Relaxed structures: Sr3CoPtO6

In Sr3CoPtO6, one Co atom in 4 was replaced by Al, Fe or In. All runs used one cell of 44 atoms, in which the atoms and the lattice relaxed.

Sr3CoPtO6 (R-3c), spin-polarized, relaxed in r2SCAN:
{"group": "R-3c", "cell": {"a": 9.576, "c": 11.25}, "sites": [["Co", "6a", 0, 0, 0.25], ["O", "36f", 0.02, 0.1717, 0.8854], ["Pt", "6b", 0, 0, 0], ["Sr", "18e", 0, 0.3637, 0.75]]}

Sr3CoPtO6 (R-3c), spin-polarized, relaxed in r2SCAN+rVV10:
{"group": "R-3c", "cell": {"a": 9.534, "c": 11.213}, "sites": [["Co", "6a", 0, 0, 0.25], ["O", "36f", 0.0202, 0.1723, 0.8852], ["Pt", "6b", 0, 0, 0], ["Sr", "18e", 0, 0.3643, 0.75]]}

Al substituting for Co in Sr3CoPtO6 (R-3c), 1 in 4, spin-polarized, relaxed in r2SCAN:
{"group": "R32", "cell": {"a": 9.576, "c": 22.464}, "sites": [["Al", "3b", 0, 0, 0.5], ["Co", "3a", 0, 0, 0], ["Co", "6c", 0, 0, 0.2516], ["O", "18f", 0.019, 0.8441, 0.931], ["O", "18f", 0.0213, 0.1735, 0.1818], ["O", "18f", 0.0221, 0.1732, 0.6785], ["O", "18f", 0.0227, 0.859, 0.4405], ["Pt", "6c", 0, 0, 0.1255], ["Pt", "6c", 0, 0, 0.3788], ["Sr", "9d", 0, 0.6364, 0], ["Sr", "9e", 0, 0.6314, 0.5], ["Sr", "18f", 0.0048, 0.3636, 0.7497]]}

Al substituting for Co in Sr3CoPtO6 (R-3c), 1 in 4, spin-polarized, relaxed in PBEsol:
{"group": "R32", "cell": {"a": 9.487, "c": 22.429}, "sites": [["Al", "3b", 0, 0, 0.5], ["Co", "3a", 0, 0, 0], ["Co", "6c", 0, 0, 0.2515], ["O", "18f", 0.0179, 0.8439, 0.9312], ["O", "18f", 0.0202, 0.173, 0.182], ["O", "18f", 0.0205, 0.1722, 0.6788], ["O", "18f", 0.0212, 0.857, 0.4401], ["Pt", "6c", 0, 0, 0.1254], ["Pt", "6c", 0, 0, 0.3788], ["Sr", "9d", 0, 0.6377, 0], ["Sr", "9e", 0, 0.6317, 0.5], ["Sr", "18f", 0.0049, 0.3623, 0.7494]]}

Al substituting for Co in Sr3CoPtO6 (R-3c), 1 in 4, spin-polarized, relaxed in r2SCAN+rVV10:
{"group": "R32", "cell": {"a": 9.533, "c": 22.388}, "sites": [["Al", "3b", 0, 0, 0.5], ["Co", "3a", 0, 0, 0], ["Co", "6c", 0, 0, 0.2514], ["O", "18f", 0.0192, 0.8439, 0.9311], ["O", "18f", 0.0217, 0.1742, 0.1819], ["O", "18f", 0.0221, 0.1736, 0.6788], ["O", "18f", 0.0225, 0.8583, 0.4404], ["Pt", "6c", 0, 0, 0.1254], ["Pt", "6c", 0, 0, 0.3787], ["Sr", "9d", 0, 0.6356, 0], ["Sr", "9e", 0, 0.6307, 0.5], ["Sr", "18f", 0.0047, 0.3642, 0.7497]]}

Fe substituting for Co in Sr3CoPtO6 (R-3c), 1 in 4, spin-polarized, relaxed in r2SCAN (doubtful: the run may have ended in a false, metastable or unconverged electronic or spin state):
{"group": "R32", "cell": {"a": 9.588, "c": 22.493}, "sites": [["Co", "3a", 0, 0, 0], ["Co", "6c", 0, 0, 0.2508], ["Fe", "3b", 0, 0, 0.5], ["O", "18f", 0.0202, 0.8501, 0.4353], ["O", "18f", 0.0205, 0.8467, 0.9315], ["O", "18f", 0.0209, 0.1726, 0.6798], ["O", "18f", 0.0214, 0.1734, 0.1819], ["Pt", "6c", 0, 0, 0.1253], ["Pt", "6c", 0, 0, 0.3769], ["Sr", "9d", 0, 0.6369, 0], ["Sr", "9e", 0, 0.6322, 0.5], ["Sr", "18f", 0.0036, 0.3637, 0.7496]]}

Fe substituting for Co in Sr3CoPtO6 (R-3c), 1 in 4, spin-polarized, relaxed in PBEsol (doubtful: the run may have ended in a false, metastable or unconverged electronic or spin state):
{"group": "R32", "cell": {"a": 9.501, "c": 22.423}, "sites": [["Co", "3a", 0, 0, 0], ["Co", "6c", 0, 0, 0.2509], ["Fe", "3b", 0, 0, 0.5], ["O", "18f", 0.0193, 0.8476, 0.4342], ["O", "18f", 0.0195, 0.8469, 0.9318], ["O", "18f", 0.0197, 0.1721, 0.6804], ["O", "18f", 0.02, 0.1724, 0.1823], ["Pt", "6c", 0, 0, 0.1253], ["Pt", "6c", 0, 0, 0.3766], ["Sr", "9d", 0, 0.6378, 0], ["Sr", "9e", 0, 0.6339, 0.5], ["Sr", "18f", 0.0027, 0.3627, 0.7496]]}

Fe substituting for Co in Sr3CoPtO6 (R-3c), 1 in 4, spin-polarized, relaxed in r2SCAN+rVV10 (doubtful: the run may have ended in a false, metastable or unconverged electronic or spin state):
{"group": "R32", "cell": {"a": 9.544, "c": 22.418}, "sites": [["Co", "3a", 0, 0, 0], ["Co", "6c", 0, 0, 0.2507], ["Fe", "3b", 0, 0, 0.5], ["O", "18f", 0.0202, 0.8496, 0.4353], ["O", "18f", 0.0206, 0.8464, 0.9316], ["O", "18f", 0.021, 0.173, 0.6799], ["O", "18f", 0.0218, 0.174, 0.182], ["Pt", "6c", 0, 0, 0.1252], ["Pt", "6c", 0, 0, 0.3769], ["Sr", "9d", 0, 0.6362, 0], ["Sr", "9e", 0, 0.6317, 0.5], ["Sr", "18f", 0.0035, 0.3642, 0.7496]]}

In substituting for Co in Sr3CoPtO6 (R-3c), 1 in 4, spin-polarized, relaxed in r2SCAN:
{"group": "R32", "cell": {"a": 9.593, "c": 22.754}, "sites": [["Co", "3a", 0, 0, 0], ["Co", "6c", 0, 0, 0.2492], ["In", "3b", 0, 0, 0.5], ["O", "18f", 0.0198, 0.8467, 0.4318], ["O", "18f", 0.0209, 0.1728, 0.6808], ["O", "18f", 0.0212, 0.847, 0.9311], ["O", "18f", 0.0227, 0.175, 0.1808], ["Pt", "6c", 0, 0, 0.1248], ["Pt", "6c", 0, 0, 0.3743], ["Sr", "9d", 0, 0.6383, 0], ["Sr", "9e", 0, 0.6296, 0.5], ["Sr", "18f", 0.0056, 0.3635, 0.7488]]}

In substituting for Co in Sr3CoPtO6 (R-3c), 1 in 4, spin-polarized, relaxed in PBEsol:
{"group": "R32", "cell": {"a": 9.501, "c": 22.729}, "sites": [["Co", "3a", 0, 0, 0], ["Co", "6c", 0, 0, 0.2492], ["In", "3b", 0, 0, 0.5], ["O", "18f", 0.0188, 0.8452, 0.4314], ["O", "18f", 0.0194, 0.1719, 0.6811], ["O", "18f", 0.0199, 0.8466, 0.9313], ["O", "18f", 0.0215, 0.1742, 0.181], ["Pt", "6c", 0, 0, 0.1249], ["Pt", "6c", 0, 0, 0.3743], ["Sr", "9d", 0, 0.6396, 0], ["Sr", "9e", 0, 0.6304, 0.5], ["Sr", "18f", 0.0058, 0.3622, 0.7486]]}

In substituting for Co in Sr3CoPtO6 (R-3c), 1 in 4, spin-polarized, relaxed in r2SCAN+rVV10:
{"group": "R32", "cell": {"a": 9.548, "c": 22.679}, "sites": [["Co", "3a", 0, 0, 0], ["Co", "6c", 0, 0, 0.2492], ["In", "3b", 0, 0, 0.5], ["O", "18f", 0.02, 0.8462, 0.4318], ["O", "18f", 0.021, 0.1732, 0.6809], ["O", "18f", 0.0213, 0.8467, 0.9313], ["O", "18f", 0.0231, 0.1756, 0.1809], ["Pt", "6c", 0, 0, 0.1248], ["Pt", "6c", 0, 0, 0.3743], ["Sr", "9d", 0, 0.6377, 0], ["Sr", "9e", 0, 0.6292, 0.5], ["Sr", "18f", 0.0055, 0.364, 0.7488]]}
